Relaxed crystal structures

SnO (P4/nmm), relaxed in PBE0:
{"group": "P4/nmm", "origin": 1, "cell": {"a": 3.799, "c": 5.03}, "sites": [["Sn", "2c", 0, 0.5, 0.2278], ["O", "2a", 0, 0, 0]]}

Sn6GeO8 (F-43m), relaxed in r2SCAN:
{"group": "F-43m", "cell": {"a": 10.531}, "sites": [["Sn", "24f", 0.2375, 0, 0], ["Ge", "4c", 0.25, 0.25, 0.25], ["O", "16e", 0.1529, 0.1529, 0.1529], ["O", "16e", 0.8981, 0.8981, 0.8981]]}

GaRh3O6 (Pc), relaxed in r2SCAN:
{"group": "Pc", "cell": {"a": 7.468, "b": 5.116, "c": 5.453, "beta": 95.07}, "sites": [["Ga", "2a", 0.354, 0.7518, 0.292], ["Rh", "2a", 0.1554, 0.7465, 0.7028], ["Rh", "2a", 0.65, 0.7467, 0.7056], ["Rh", "2a", 0.851, 0.751, 0.3118], ["O", "2a", 0.2583, 0.0498, 0.5118], ["O", "2a", 0.3986, 0.5875, 0.6522], ["O", "2a", 0.1043, 0.6067, 0.3525], ["O", "2a", 0.7519, 0.4499, 0.5095], ["O", "2a", 0.5933, 0.8954, 0.3568], ["O", "2a", 0.9015, 0.8994, 0.6603]]}

Pt3SnO8 (P21/c), relaxed in r2SCANh:
{"group": "P2_1/c", "cell": {"a": 10.492, "b": 4.596, "c": 5.516, "beta": 99.23}, "sites": [["Sn", "2a", 0, 0, 0], ["Pt", "4e", 0.2553, -0.0017, 0.7554], ["Pt", "2d", 0.5, 0, 0.5], ["O", "4e", 0.0755, 0.3414, 0.2112], ["O", "4e", 0.1837, 0.6723, 0.5402], ["O", "4e", 0.3199, 0.3446, 0.9581], ["O", "4e", 0.4356, 0.6523, 0.2991]]}

Pd3SnO8 (P21/c), relaxed in r2SCANh:
{"group": "P2_1/c", "cell": {"a": 5.475, "b": 4.591, "c": 10.364, "beta": 98.91}, "sites": [["Sn", "2a", 0, 0, 0], ["Pd", "4e", 0.7457, 0.0049, 0.249], ["Pd", "2d", 0.5, 0, 0.5], ["O", "4e", 0.2095, 0.3524, 0.071], ["O", "4e", 0.5486, 0.6586, 0.1831], ["O", "4e", 0.9604, 0.3357, 0.3166], ["O", "4e", 0.2994, 0.6628, 0.4306]]}

Pd3SnO8 (P21/c), relaxed in r2SCAN:
{"group": "P2_1/c", "cell": {"a": 5.511, "b": 4.594, "c": 10.426, "beta": 98.84}, "sites": [["Sn", "2a", 0, 0, 0], ["Pd", "4e", 0.7451, 0.0046, 0.2488], ["Pd", "2d", 0.5, 0, 0.5], ["O", "4e", 0.2056, 0.3581, 0.0697], ["O", "4e", 0.5542, 0.6507, 0.185], ["O", "4e", 0.9571, 0.3409, 0.3155], ["O", "4e", 0.3031, 0.6569, 0.432]]}

Pd3SnO8 (P21/c), relaxed in r2SCAN:
{"group": "P2_1/c", "cell": {"a": 20.77, "b": 4.596, "c": 5.526, "beta": 98.71}, "sites": [["Sn", "4e", 0.0668, -0.0021, 0.3841], ["Pd", "4e", 0.1952, -0.0013, 0.1364], ["Pd", "4e", 0.3167, 0.001, 0.8816], ["Pd", "4e", 0.4389, -0.0001, 0.6272], ["O", "4e", 0.0267, 0.6721, 0.1654], ["O", "4e", 0.104, 0.3422, 0.5906], ["O", "4e", 0.1604, 0.6688, 0.925], ["O", "4e", 0.2254, 0.3536, 0.3302], ["O", "4e", 0.2862, 0.6435, 0.6877], ["O", "4e", 0.3473, 0.3566, 0.0752], ["O", "4e", 0.4083, 0.644, 0.4331], ["O", "4e", 0.4695, 0.356, 0.8212]]}

Pd3SnO8 (P2), relaxed in r2SCAN:
{"group": "P2", "cell": {"a": 4.534, "b": 5.573, "c": 5.146, "beta": 89.53}, "sites": [["Sn", "1a", 0, 0.16, 0], ["Pd", "1b", 0, 0.8517, 0.5], ["Pd", "1c", 0.5, 0.6531, 0], ["Pd", "1d", 0.5, 0.3599, 0.5], ["O", "2e", 0.27, 0.4006, 0.1768], ["O", "2e", 0.241, 0.107, 0.6685], ["O", "2e", 0.7515, 0.6008, 0.3187], ["O", "2e", 0.7565, 0.8943, 0.8222]]}

Pd3SnO8 (Pmn21), relaxed in r2SCAN:
{"group": "Pmn2_1", "cell": {"a": 3.129, "b": 18.179, "c": 4.588}, "sites": [["Sn", "2a", 0, 0.9321, 0], ["Pd", "2a", 0, 0.1972, -0.0027], ["Pd", "2a", 0, 0.4392, -0.0041], ["Pd", "2a", 0, 0.6824, -0.0042], ["O", "2a", 0, 0.0146, 0.3071], ["O", "2a", 0, 0.8584, 0.6556], ["O", "2a", 0, 0.2584, 0.355], ["O", "2a", 0, 0.1231, 0.6786], ["O", "2a", 0, 0.5024, 0.3514], ["O", "2a", 0, 0.3761, 0.6395], ["O", "2a", 0, 0.7452, 0.3522], ["O", "2a", 0, 0.6193, 0.64]]}
